Relaxed structures: P63/mmc Hf3Al3C5(0001) on P63/mmc PtSb(10-10)

10 cells of Hf3Al3C5(0001) on 4 of PtSb(10-10), with [1-100] along [0001]; the film is strained by +0.5% and −3.8% in the plane and +1.1% along its normal. The learned potential PET-MAD placed the film on the substrate, for up to three pairs of terminations. DFT then relaxed up to 6 Å on each side of the interface, with the rest of the substrate held and the rest of the film rigid, and the same atoms of each slab alone.

The strained slab of P63/mmc Hf3Al3C5(0001) alone (30 Al, 50 C and 30 Hf atoms), relaxed in r2SCAN+rVV10:
110
Lattice="0 5.5203 0 -16.6398 0 0 0 0 25.6" pbc="T T F"
Al -15.399 0.145 6.745
Al -12.07 0.147 6.746
Al -8.743 0.146 6.744
Al -5.415 0.147 6.746
Al -2.087 0.145 6.745
Al -13.735 2.908 6.745
Al -10.406 2.907 6.745
Al -7.08 2.907 6.745
Al -3.75 2.908 6.745
Al -0.423 2.909 6.744
C -13.735 1.052 7.452
C -10.407 1.053 7.455
C -7.079 1.052 7.454
C -3.75 1.053 7.454
C -0.423 1.053 7.451
C -15.399 3.812 7.458
C -12.07 3.812 7.454
C -8.743 3.813 7.457
C -5.415 3.812 7.453
C -2.087 3.813 7.459
Hf -15.399 2.001 9.019
Hf -12.07 2.001 9.019
Hf -8.743 2.001 9.019
Hf -5.415 2.001 9.02
Hf -2.087 2.001 9.019
Hf -13.735 4.761 9.02
Hf -10.406 4.761 9.02
Hf -7.079 4.761 9.02
Hf -3.75 4.761 9.02
Hf -0.423 4.761 9.02
C -15.398 0.14 10.264
C -12.071 0.14 10.264
C -8.743 0.14 10.264
C -5.415 0.14 10.264
C -2.087 0.14 10.265
C -13.735 2.9 10.264
C -10.407 2.9 10.264
C -7.078 2.9 10.264
C -3.751 2.9 10.264
C -0.423 2.9 10.264
Hf -13.735 1.055 11.641
Hf -10.407 1.055 11.641
Hf -7.079 1.055 11.641
Hf -3.751 1.055 11.641
Hf -0.423 1.055 11.641
Hf -15.399 3.816 11.641
Hf -12.071 3.816 11.641
Hf -8.743 3.815 11.641
Hf -5.415 3.815 11.641
Hf -2.087 3.815 11.641
C -15.399 1.972 12.983
C -12.071 1.972 12.983
C -8.743 1.972 12.983
C -5.415 1.972 12.983
C -2.087 1.972 12.983
C -13.735 4.732 12.983
C -10.407 4.732 12.983
C -7.079 4.732 12.983
C -3.751 4.732 12.983
C -0.423 4.732 12.983
Hf -15.399 0.115 14.29
Hf -12.071 0.115 14.29
Hf -8.743 0.115 14.29
Hf -5.415 0.115 14.29
Hf -2.087 0.115 14.29
Hf -13.735 2.875 14.29
Hf -10.407 2.875 14.29
Hf -7.079 2.875 14.29
Hf -3.751 2.875 14.29
Hf -0.423 2.875 14.29
C -13.734 1.046 15.685
C -10.406 1.046 15.685
C -7.078 1.046 15.685
C -3.75 1.046 15.685
C -0.422 1.046 15.685
C -15.398 3.806 15.685
C -12.07 3.806 15.685
C -8.742 3.806 15.685
C -5.414 3.806 15.685
C -2.086 3.806 15.685
Al -15.397 1.96 16.604
Al -12.069 1.96 16.604
Al -8.741 1.96 16.604
Al -5.413 1.96 16.604
Al -2.085 1.96 16.604
Al -13.733 4.72 16.604
Al -10.405 4.72 16.604
Al -7.077 4.72 16.604
Al -3.749 4.72 16.604
Al -0.421 4.72 16.604
C -15.401 1.944 18.563
C -12.073 1.944 18.563
C -8.745 1.944 18.563
C -5.417 1.944 18.563
C -2.089 1.944 18.563
C -13.737 4.704 18.563
C -10.409 4.704 18.563
C -7.081 4.704 18.563
C -3.753 4.704 18.563
C -0.425 4.704 18.563
Al -13.737 1.061 18.811
Al -10.409 1.061 18.811
Al -7.081 1.061 18.811
Al -3.753 1.061 18.811
Al -0.425 1.061 18.811
Al -15.401 3.821 18.811
Al -12.073 3.821 18.811
Al -8.745 3.821 18.811
Al -5.417 3.821 18.811
Al -2.089 3.821 18.811
